Relaxed structures from a DFT study of atomic H adsorbed on Mo(110) precovered with 5.3 CH3 per nm²

They can include metastable forms and reference structures, such as a clean host or a free molecule. Learned potentials proposed many of the starting structures, and made any amorphous part.

A slab (C6H19Mo64), relaxed in rev-vdW-DF2 with the first 32 atoms held:
89
Lattice="10.9074 0 0 -3.6358 10.2836 0 0 0 22.5" pbc="T T F"
Mo 0 0 6
Mo 2.727 0 6
Mo 5.454 0 6
Mo 8.181 0 6
Mo -0.909 2.571 6
Mo 1.818 2.571 6
Mo 4.545 2.571 6
Mo 7.272 2.571 6
Mo -1.818 5.142 6
Mo 0.909 5.142 6
Mo 3.636 5.142 6
Mo 6.363 5.142 6
Mo -2.727 7.713 6
Mo 0 7.713 6
Mo 2.727 7.713 6
Mo 5.454 7.713 6
Mo 0.909 1.285 8.226
Mo 3.636 1.285 8.226
Mo 6.363 1.285 8.226
Mo 9.089 1.285 8.226
Mo 0 3.856 8.226
Mo 2.727 3.856 8.226
Mo 5.454 3.856 8.226
Mo 8.181 3.856 8.226
Mo -0.909 6.427 8.226
Mo 1.818 6.427 8.226
Mo 4.545 6.427 8.226
Mo 7.272 6.427 8.226
Mo -1.818 8.998 8.226
Mo 0.909 8.998 8.226
Mo 3.636 8.998 8.226
Mo 6.363 8.998 8.226
Mo 4.535 2.545 10.446
Mo 9.991 2.546 10.441
Mo 2.733 0.005 10.456
Mo 8.188 0.005 10.468
Mo 1.808 2.573 10.46
Mo 7.263 2.572 10.464
Mo 0.917 5.139 10.462
Mo 6.373 5.14 10.459
Mo -1.817 5.157 10.458
Mo 3.634 5.16 10.456
Mo -2.717 7.715 10.464
Mo 0.016 7.716 10.489
Mo 2.732 7.713 10.461
Mo 5.47 7.714 10.493
Mo 1.822 10.271 10.47
Mo 7.273 10.271 10.467
Mo 3.686 1.267 12.634
Mo 0.916 1.366 12.622
Mo 6.344 1.384 12.626
Mo 2.742 3.816 12.615
Mo 8.191 3.809 12.615
Mo -0.009 3.886 12.607
Mo 5.446 3.904 12.61
Mo -0.909 6.391 12.614
Mo 4.536 6.403 12.621
Mo -1.806 8.94 12.624
Mo 3.627 8.935 12.646
Mo 0.864 9.028 12.637
Mo 6.36 9.003 12.637
Mo 9.139 1.286 12.652
Mo 1.86 6.4 12.703
Mo 7.298 6.399 12.712
H 5.038 9.877 13.714
C 2.477 2.134 14.365
C 7.915 2.173 14.377
C 0.17 5.433 14.397
C 5.621 5.456 14.399
C 2.111 8.296 14.406
C 7.67 8.271 14.412
H 1.484 1.748 14.741
H 6.916 1.773 14.73
H 2.527 3.198 14.741
H 7.933 3.245 14.735
H -0.01 4.366 14.732
H 5.438 4.393 14.739
H -2.261 8.764 14.715
H 3.044 8.81 14.773
H 1.141 5.693 14.872
H 6.57 5.736 14.903
H -0.618 6.028 14.923
H 4.809 6.054 14.89
H 2.138 7.313 14.918
H 7.762 7.252 14.852
H 1.268 8.874 14.872
H 3.248 1.581 14.954
H 8.672 1.652 15.006
H 6.896 8.8 15.007

A slab (C6H19Mo64), relaxed in rev-vdW-DF2 with the first 32 atoms held:
89
Lattice="10.9074 0 0 -3.6358 10.2836 0 0 0 22.5" pbc="T T F"
Mo 0 0 6
Mo 2.727 0 6
Mo 5.454 0 6
Mo 8.181 0 6
Mo -0.909 2.571 6
Mo 1.818 2.571 6
Mo 4.545 2.571 6
Mo 7.272 2.571 6
Mo -1.818 5.142 6
Mo 0.909 5.142 6
Mo 3.636 5.142 6
Mo 6.363 5.142 6
Mo -2.727 7.713 6
Mo 0 7.713 6
Mo 2.727 7.713 6
Mo 5.454 7.713 6
Mo 0.909 1.285 8.226
Mo 3.636 1.285 8.226
Mo 6.363 1.285 8.226
Mo 9.089 1.285 8.226
Mo 0 3.856 8.226
Mo 2.727 3.856 8.226
Mo 5.454 3.856 8.226
Mo 8.181 3.856 8.226
Mo -0.909 6.427 8.226
Mo 1.818 6.427 8.226
Mo 4.545 6.427 8.226
Mo 7.272 6.427 8.226
Mo -1.818 8.998 8.226
Mo 0.909 8.998 8.226
Mo 3.636 8.998 8.226
Mo 6.363 8.998 8.226
Mo 1.81 2.543 10.448
Mo 7.265 2.541 10.444
Mo 0.005 0.007 10.457
Mo 5.46 0.003 10.459
Mo 4.539 2.57 10.461
Mo 9.99 2.57 10.458
Mo -1.811 5.141 10.466
Mo 3.648 5.139 10.458
Mo 0.912 5.159 10.463
Mo 6.365 5.157 10.457
Mo -2.715 7.716 10.485
Mo 0.005 7.714 10.475
Mo 2.742 7.713 10.491
Mo 5.462 7.716 10.462
Mo -0.907 10.272 10.463
Mo 4.547 10.269 10.463
Mo 0.964 1.26 12.633
Mo 6.42 1.258 12.634
Mo 3.641 1.361 12.62
Mo 9.094 1.37 12.617
Mo 0.022 3.792 12.622
Mo 5.48 3.805 12.606
Mo 2.745 3.887 12.606
Mo 8.175 3.9 12.616
Mo 1.843 6.4 12.639
Mo 7.27 6.394 12.623
Mo 0.919 8.937 12.632
Mo 6.375 8.93 12.621
Mo -1.856 9.028 12.633
Mo 3.586 9.024 12.631
Mo -0.904 6.418 12.72
Mo 4.571 6.384 12.704
H 0.36 5.44 13.732
C -0.258 2.08 14.374
C 5.205 2.128 14.361
C 2.981 5.444 14.405
C 8.286 5.448 14.435
C -0.589 8.347 14.406
C 4.893 8.307 14.378
H 4.21 1.747 14.736
H 9.655 1.681 14.734
H 5.263 3.19 14.74
H 2.793 4.369 14.717
H 8.154 4.366 14.743
H 0.377 8.842 14.731
H 5.836 8.838 14.716
H -0.211 3.126 14.781
H 3.991 5.661 14.828
H 4.057 8.905 14.837
H 0.513 1.506 14.942
H 5.974 1.57 14.948
H -1.693 5.762 14.95
H 7.442 5.986 14.933
H 4.925 7.351 14.935
H -1.398 8.982 14.861
H 2.254 6.037 15.005
H -0.594 7.394 14.967

A slab (C6H19Mo64), relaxed in rev-vdW-DF2 with the first 32 atoms held:
89
Lattice="10.9074 0 0 -3.6358 10.2836 0 0 0 22.5" pbc="T T F"
Mo 0 0 6
Mo 2.727 0 6
Mo 5.454 0 6
Mo 8.181 0 6
Mo -0.909 2.571 6
Mo 1.818 2.571 6
Mo 4.545 2.571 6
Mo 7.272 2.571 6
Mo -1.818 5.142 6
Mo 0.909 5.142 6
Mo 3.636 5.142 6
Mo 6.363 5.142 6
Mo -2.727 7.713 6
Mo 0 7.713 6
Mo 2.727 7.713 6
Mo 5.454 7.713 6
Mo 0.909 1.285 8.226
Mo 3.636 1.285 8.226
Mo 6.363 1.285 8.226
Mo 9.089 1.285 8.226
Mo 0 3.856 8.226
Mo 2.727 3.856 8.226
Mo 5.454 3.856 8.226
Mo 8.181 3.856 8.226
Mo -0.909 6.427 8.226
Mo 1.818 6.427 8.226
Mo 4.545 6.427 8.226
Mo 7.272 6.427 8.226
Mo -1.818 8.998 8.226
Mo 0.909 8.998 8.226
Mo 3.636 8.998 8.226
Mo 6.363 8.998 8.226
Mo 5.463 7.71 10.448
Mo 1.818 10.273 10.449
Mo 2.727 0.002 10.468
Mo 8.171 0.007 10.465
Mo -0.901 2.587 10.457
Mo 1.824 2.566 10.464
Mo 4.545 2.568 10.501
Mo 7.285 2.578 10.452
Mo 0.928 5.129 10.493
Mo 3.643 5.139 10.464
Mo 6.36 5.141 10.457
Mo -1.811 5.155 10.454
Mo -0.009 7.696 10.467
Mo 2.715 7.696 10.461
Mo 8.179 7.714 10.466
Mo -3.632 10.276 10.453
Mo 9.071 1.231 12.601
Mo 0.966 1.281 12.63
Mo 3.635 1.278 12.638
Mo 8.205 3.783 12.617
Mo -0.062 3.866 12.631
Mo 5.476 3.855 12.618
Mo 1.823 6.445 12.639
Mo 4.566 6.38 12.623
Mo 7.256 6.489 12.618
Mo -1.899 9.016 12.624
Mo 0.981 9.028 12.638
Mo 3.687 9.03 12.601
Mo 6.338 9.014 12.627
Mo 6.298 1.308 12.701
Mo 2.743 3.848 12.72
Mo -0.901 6.403 12.653
H 0.552 7.391 13.718
C 4.711 0.363 14.431
C 1.051 2.897 14.382
C 6.742 3.177 14.402
C 3.127 5.706 14.41
C -2.143 7.258 14.371
C 5.187 9.838 14.391
H 8.851 0.633 14.728
H 0.88 1.833 14.729
H 7.704 3.689 14.714
H 4.109 6.191 14.709
H 7.751 6.904 14.723
H -2.087 8.333 14.722
H 4.181 9.451 14.73
H 0.205 3.485 14.839
H 3.232 4.671 14.82
H 0.929 9.578 14.758
H 5.648 0.667 14.941
H 3.884 0.93 14.93
H 6.787 2.203 14.928
H 1.965 3.204 14.929
H 5.935 3.768 14.906
H 2.367 6.212 15.04
H -1.414 6.711 15.012
H 5.929 9.315 15.035
